Relaxed structures: Cmcm ZrSi2(021) on P63/mmc SrCuAs(11-20)

4 cells of ZrSi2(021) on 2 of SrCuAs(11-20), with [100] along [1-100]; the film is strained by +3.0% and −0.2% in the plane and −0.3% along its normal. The learned potential PET-MAD placed the film on the substrate, for up to three pairs of terminations. DFT then relaxed up to 6 Å on each side of the interface, with the rest of the substrate held and the rest of the film rigid, and the same atoms of each slab alone.

The interface (44 As, 44 Cu, 64 Si, 44 Sr and 32 Zr atoms), relaxed in r2SCAN+rVV10:
228
Lattice="7.3473 0 0 0 17.0247 0 0 0 50.4" pbc="T T F"
As 2.3 2.123 7.618
As 5.05 6.378 7.619
As 2.3 10.636 7.618
As 5.05 14.89 7.619
Sr 0.003 -0.001 7.656
Sr 0 4.257 7.655
Sr 0.003 8.511 7.656
Sr 0 12.769 7.655
Cu 4.589 2.126 7.982
Cu 2.756 6.377 7.981
Cu 4.589 10.639 7.982
Cu 2.756 14.89 7.981
As 6.165 2.127 9.746
As 6.165 10.64 9.746
Sr 3.672 -0.001 9.782
Cu 1.273 2.129 9.775
Sr 3.673 4.254 9.786
As 1.184 6.384 9.751
Cu 6.076 6.385 9.777
Sr 3.672 8.511 9.782
Cu 1.273 10.642 9.775
Sr 3.673 12.766 9.786
As 1.184 14.896 9.751
Cu 6.076 14.898 9.777
Sr 7.346 0 11.894
As 2.443 2.125 11.903
Cu 4.895 2.128 11.883
Sr 0.001 4.254 11.895
Cu 2.455 6.385 11.885
As 4.906 6.382 11.905
Sr 7.346 8.512 11.894
As 2.443 10.638 11.903
Cu 4.895 10.64 11.883
Sr 0.001 12.767 11.895
Cu 2.455 14.897 11.885
As 4.906 14.895 11.905
Sr 3.674 0 13.997
Cu 1.225 2.128 13.997
As 6.123 2.128 13.997
Sr 3.674 4.256 13.997
As 1.225 6.384 13.997
Cu 6.123 6.384 13.997
Sr 3.674 8.512 13.997
Cu 1.225 10.64 13.997
As 6.123 10.64 13.997
Sr 3.674 12.768 13.997
As 1.225 14.897 13.997
Cu 6.123 14.897 13.997
Sr 0 0 16.118
As 2.449 2.128 16.118
Cu 4.898 2.128 16.118
Sr 0 4.256 16.118
Cu 2.449 6.384 16.118
As 4.898 6.384 16.118
Sr 0 8.512 16.118
As 2.449 10.64 16.118
Cu 4.898 10.64 16.118
Sr 0 12.768 16.118
Cu 2.449 14.897 16.118
As 4.898 14.897 16.118
Sr 3.674 0 18.239
Cu 1.225 2.128 18.239
As 6.123 2.128 18.239
Sr 3.674 4.256 18.239
As 1.225 6.384 18.239
Cu 6.123 6.384 18.239
Sr 3.674 8.512 18.239
Cu 1.225 10.64 18.239
As 6.123 10.64 18.239
Sr 3.674 12.768 18.239
As 1.225 14.897 18.239
Cu 6.123 14.897 18.239
Sr 0 0 20.36
As 2.449 2.128 20.36
Cu 4.898 2.128 20.36
Sr 0 4.256 20.36
Cu 2.449 6.384 20.36
As 4.898 6.384 20.36
Sr 0 8.512 20.36
As 2.449 10.64 20.36
Cu 4.898 10.64 20.36
Sr 0 12.768 20.36
Cu 2.449 14.897 20.36
As 4.898 14.897 20.36
Sr 3.674 0 22.481
Cu 1.225 2.128 22.481
As 6.123 2.128 22.481
Sr 3.674 4.256 22.481
As 1.225 6.384 22.481
Cu 6.123 6.384 22.481
Sr 3.674 8.512 22.481
Cu 1.225 10.64 22.481
As 6.123 10.64 22.481
Sr 3.674 12.768 22.481
As 1.225 14.897 22.481
Cu 6.123 14.897 22.481
Sr 0.003 8.591 24.538
Cu 4.85 10.67 24.521
Sr 0.021 -0.001 24.604
As 2.484 2.154 24.588
Cu 4.926 2.163 24.601
Sr 0.045 4.222 24.566
Cu 2.408 6.43 24.632
As 4.854 6.422 24.604
As 2.443 10.643 24.573
Sr 7.345 12.783 24.566
Cu 2.47 14.875 24.602
As 4.897 14.912 24.574
Cu 6.334 6.394 26.412
As 6.073 10.7 26.541
Cu 1.159 10.635 26.636
Cu 6.164 14.873 26.618
Sr 3.71 0.04 26.717
Cu 1.254 2.224 26.666
As 6.156 2.23 26.705
Sr 3.709 4.322 26.725
As 1.25 14.848 26.693
As 1.279 6.479 26.846
Sr 3.622 8.615 26.763
Sr 3.645 12.669 26.842
Sr 0.151 0.115 28.635
Sr 7.044 8.735 28.577
As 4.888 14.979 28.621
As 2.599 2.17 28.687
Sr 7.033 12.765 28.729
As 2.146 10.672 28.849
Cu 2.486 14.792 28.781
Cu 5.011 2.27 28.921
Sr 0.205 4.239 28.885
Cu 2.329 6.765 29.241
As 4.319 5.303 29.545
Cu 4.094 9.576 29.678
Si 4.364 7.477 30.462
Si 6.075 15.542 30.708
Si 2.306 15.838 30.749
Si 0.557 7.02 30.75
Si 6.009 2.417 31.049
Si 2.33 2.419 31.106
Si 0.617 11.057 31.091
Si 4.408 11.237 31.117
Zr 4.225 13.842 31.741
Zr 2.442 5.247 31.791
Zr 5.977 5.306 31.813
Zr 2.337 8.975 31.905
Zr 0.572 13.828 31.884
Zr 4.231 0.404 31.983
Zr 6.09 9.035 31.968
Zr 0.495 0.403 32.085
Si 0.489 3.236 32.508
Si 4.233 3.207 32.59
Si 2.44 11.771 32.576
Si 6.091 11.837 32.715
Si 4.204 6.964 32.884
Si 0.572 6.867 33.032
Si 2.393 15.376 33.021
Si 6.045 15.336 33.059
Si 4.215 9.096 33.927
Si 2.396 0.536 33.977
Si 6.014 0.519 33.982
Si 0.58 9.077 33.957
Si 2.391 4.096 34.3
Si 6.036 4.113 34.319
Si 0.579 12.608 34.343
Si 4.243 12.616 34.313
Zr 2.402 6.896 34.988
Zr 6.039 6.903 34.973
Zr 0.55 15.404 35.02
Zr 4.221 15.404 35.015
Zr 0.538 2.116 35.229
Zr 2.397 10.638 35.249
Zr 4.218 2.119 35.253
Zr 6.06 10.63 35.268
Si 0.549 4.908 35.937
Si 4.223 4.908 35.937
Si 2.386 13.42 35.937
Si 6.059 13.42 35.937
Si 0.549 8.47 36.281
Si 4.223 8.47 36.281
Si 2.386 16.982 36.281
Si 6.06 16.982 36.281
Si 2.386 2.187 37.241
Si 6.06 2.187 37.241
Si 0.549 10.699 37.241
Si 4.223 10.699 37.241
Si 2.386 5.749 37.585
Si 6.06 5.749 37.585
Si 0.549 14.261 37.585
Si 4.223 14.261 37.585
Zr 0.548 0.014 38.256
Zr 4.222 0.014 38.256
Zr 2.385 8.526 38.256
Zr 6.059 8.526 38.256
Zr 0.549 3.77 38.509
Zr 4.223 3.77 38.509
Zr 2.386 12.283 38.509
Zr 6.06 12.283 38.509
Si 0.549 6.542 39.165
Si 4.222 6.542 39.165
Si 2.386 15.055 39.165
Si 6.059 15.055 39.165
Si 2.386 1.571 39.585
Si 6.06 1.571 39.585
Si 0.549 10.083 39.585
Si 4.223 10.083 39.585
Si 2.387 3.792 40.527
Si 6.06 3.792 40.527
Si 0.55 12.304 40.527
Si 4.223 12.304 40.527
Si 2.387 7.446 40.911
Si 6.061 7.446 40.911
Si 0.55 15.958 40.911
Si 4.224 15.958 40.911
Zr 0.55 1.745 41.607
Zr 4.223 1.745 41.607
Zr 2.387 10.257 41.607
Zr 6.06 10.257 41.607
Zr 0.55 5.441 41.751
Zr 4.224 5.441 41.751
Zr 2.387 13.954 41.751
Zr 6.061 13.954 41.751
Si 0.554 8.134 42.371
Si 4.228 8.134 42.371
Si 2.391 16.646 42.371
Si 6.065 16.646 42.371
Si 2.39 3.605 42.834
Si 6.064 3.605 42.834
Si 0.553 12.117 42.834
Si 4.227 12.117 42.834

The slab of P63/mmc SrCuAs(11-20) alone (44 As, 44 Cu and 44 Sr atoms), relaxed in r2SCAN+rVV10:
132
Lattice="7.3473 0 0 0 17.0247 0 0 0 35.84" pbc="T T F"
As 2.3 2.123 7.039
As 5.05 6.378 7.039
As 2.3 10.636 7.039
As 5.05 14.89 7.039
Sr 0.003 -0.001 7.076
Sr 0 4.257 7.075
Sr 0.003 8.511 7.076
Sr 0 12.769 7.075
Cu 4.589 2.126 7.403
Cu 2.756 6.377 7.401
Cu 4.589 10.639 7.403
Cu 2.756 14.89 7.401
Sr 3.672 -0.001 9.203
Cu 1.273 2.129 9.195
As 6.165 2.127 9.166
Sr 3.673 4.254 9.206
As 1.184 6.384 9.171
Cu 6.076 6.385 9.197
Sr 3.672 8.511 9.203
Cu 1.273 10.642 9.195
As 6.165 10.64 9.166
Sr 3.673 12.766 9.206
As 1.184 14.896 9.171
Cu 6.076 14.898 9.197
Sr 7.346 0 11.315
As 2.443 2.125 11.324
Cu 4.895 2.128 11.303
Sr 0.001 4.254 11.315
Cu 2.455 6.385 11.305
As 4.906 6.382 11.325
Sr 7.346 8.512 11.315
As 2.443 10.638 11.324
Cu 4.895 10.64 11.303
Sr 0.001 12.767 11.315
Cu 2.455 14.897 11.305
As 4.906 14.895 11.325
Sr 3.674 0 13.417
Cu 1.225 2.128 13.417
As 6.123 2.128 13.417
Sr 3.674 4.256 13.417
As 1.225 6.384 13.417
Cu 6.123 6.384 13.417
Sr 3.674 8.512 13.417
Cu 1.225 10.64 13.417
As 6.123 10.64 13.417
Sr 3.674 12.768 13.417
As 1.225 14.897 13.417
Cu 6.123 14.897 13.417
Sr 0 0 15.538
As 2.449 2.128 15.538
Cu 4.898 2.128 15.538
Sr 0 4.256 15.538
Cu 2.449 6.384 15.538
As 4.898 6.384 15.538
Sr 0 8.512 15.538
As 2.449 10.64 15.538
Cu 4.898 10.64 15.538
Sr 0 12.768 15.538
Cu 2.449 14.897 15.538
As 4.898 14.897 15.538
Sr 3.674 0 17.659
Cu 1.225 2.128 17.659
As 6.123 2.128 17.659
Sr 3.674 4.256 17.659
As 1.225 6.384 17.659
Cu 6.123 6.384 17.659
Sr 3.674 8.512 17.659
Cu 1.225 10.64 17.659
As 6.123 10.64 17.659
Sr 3.674 12.768 17.659
As 1.225 14.897 17.659
Cu 6.123 14.897 17.659
Sr 0 0 19.78
As 2.449 2.128 19.78
Cu 4.898 2.128 19.78
Sr 0 4.256 19.78
Cu 2.449 6.384 19.78
As 4.898 6.384 19.78
Sr 0 8.512 19.78
As 2.449 10.64 19.78
Cu 4.898 10.64 19.78
Sr 0 12.768 19.78
Cu 2.449 14.897 19.78
As 4.898 14.897 19.78
Sr 3.674 0 21.901
Cu 1.225 2.128 21.901
As 6.123 2.128 21.901
Sr 3.674 4.256 21.901
As 1.225 6.384 21.901
Cu 6.123 6.384 21.901
Sr 3.674 8.512 21.901
Cu 1.225 10.64 21.901
As 6.123 10.64 21.901
Sr 3.674 12.768 21.901
As 1.225 14.897 21.901
Cu 6.123 14.897 21.901
As 2.429 2.133 24.003
Cu 4.881 2.133 24.03
Sr 7.321 4.253 24.013
Cu 2.426 6.385 24.021
As 4.877 6.369 24.005
Sr 0.001 8.543 23.988
As 2.473 10.672 23.973
Cu 4.933 10.686 23.991
Sr 0.024 12.755 24.019
Cu 2.476 14.853 24.047
As 4.914 14.877 24.011
Sr 0.003 17.001 24.031
Sr 3.727 8.641 25.971
Cu 1.236 2.139 26.108
Sr 3.608 4.288 26.146
As 1.097 6.378 26.129
Cu 6.008 6.463 26.147
Cu 1.284 10.572 26.092
As 6.208 10.634 26.087
Cu 6.099 14.86 26.116
Sr 3.674 16.999 26.125
As 6.136 2.157 26.177
As 1.214 14.847 26.177
Sr 3.777 12.575 26.312
Cu 4.555 2.142 27.937
Cu 2.611 6.535 27.888
Cu 2.79 14.851 27.934
Sr 7.295 4.297 28.244
Sr 7.269 8.578 28.205
Sr 0.037 12.682 28.213
Sr 0.011 16.998 28.244
As 2.264 2.172 28.264
As 2.301 10.493 28.323
As 5.078 14.862 28.279
As 4.898 6.575 28.362
Cu 3.575 8.594 28.806

The strained slab of Cmcm ZrSi2(021) alone (64 Si and 32 Zr atoms), relaxed in r2SCAN+rVV10:
96
Lattice="7.3473 0 0 0 17.0247 0 0 0 25.6" pbc="T T F"
Si 0.563 7.144 6.722
Si 4.237 7.144 6.722
Si 2.4 15.657 6.722
Si 6.073 15.657 6.722
Si 2.4 2.611 7.121
Si 6.073 2.611 7.121
Si 0.563 11.123 7.121
Si 4.237 11.123 7.121
Zr 2.4 5.323 7.817
Zr 6.073 5.323 7.817
Zr 0.563 13.835 7.817
Zr 4.237 13.835 7.817
Zr 0.563 0.468 7.975
Zr 4.237 0.468 7.975
Zr 2.4 8.981 7.975
Zr 6.073 8.981 7.975
Si 0.563 3.295 8.629
Si 4.237 3.295 8.629
Si 2.4 11.807 8.629
Si 6.073 11.807 8.629
Si 0.563 7.006 9.027
Si 4.237 7.006 9.027
Si 2.4 15.518 9.027
Si 6.073 15.518 9.027
Si 2.4 0.67 9.972
Si 6.073 0.67 9.972
Si 0.563 9.182 9.972
Si 4.237 9.182 9.972
Si 2.4 4.183 10.372
Si 6.073 4.183 10.372
Si 0.563 12.696 10.372
Si 4.237 12.696 10.372
Zr 2.4 6.973 11.038
Zr 6.073 6.973 11.038
Zr 0.563 15.485 11.038
Zr 4.236 15.485 11.038
Zr 0.563 2.205 11.312
Zr 4.236 2.205 11.313
Zr 2.4 10.717 11.312
Zr 6.073 10.717 11.313
Si 0.562 4.988 11.979
Si 4.236 4.988 11.979
Si 2.399 13.501 11.979
Si 6.073 13.501 11.979
Si 2.4 0.038 12.323
Si 6.073 0.038 12.323
Si 0.563 8.55 12.323
Si 4.237 8.55 12.323
Si 2.4 2.268 13.283
Si 6.073 2.268 13.283
Si 0.563 10.78 13.283
Si 4.236 10.78 13.283
Si 2.4 5.829 13.627
Si 6.073 5.829 13.627
Si 0.563 14.341 13.627
Si 4.236 14.341 13.627
Zr 0.562 0.094 14.298
Zr 4.236 0.094 14.298
Zr 2.399 8.607 14.298
Zr 6.072 8.607 14.298
Zr 0.563 3.851 14.551
Zr 4.236 3.851 14.551
Zr 2.399 12.363 14.551
Zr 6.073 12.363 14.551
Si 0.562 6.623 15.207
Si 4.236 6.623 15.207
Si 2.399 15.135 15.207
Si 6.073 15.135 15.207
Si 2.4 1.652 15.627
Si 6.074 1.652 15.627
Si 0.563 10.164 15.627
Si 4.237 10.164 15.627
Si 2.4 3.873 16.569
Si 6.074 3.873 16.569
Si 0.563 12.385 16.569
Si 4.237 12.385 16.569
Si 2.401 7.526 16.953
Si 6.074 7.526 16.953
Si 0.564 16.039 16.953
Si 4.238 16.039 16.953
Zr 0.563 1.825 17.649
Zr 4.237 1.825 17.649
Zr 2.4 10.338 17.649
Zr 6.074 10.338 17.649
Zr 0.564 5.522 17.793
Zr 4.237 5.522 17.793
Zr 2.4 14.034 17.793
Zr 6.074 14.034 17.793
Si 0.568 8.214 18.413
Si 4.242 8.214 18.413
Si 2.405 16.727 18.413
Si 6.078 16.727 18.413
Si 2.404 3.686 18.876
Si 6.077 3.686 18.876
Si 0.567 12.198 18.876
Si 4.241 12.198 18.876
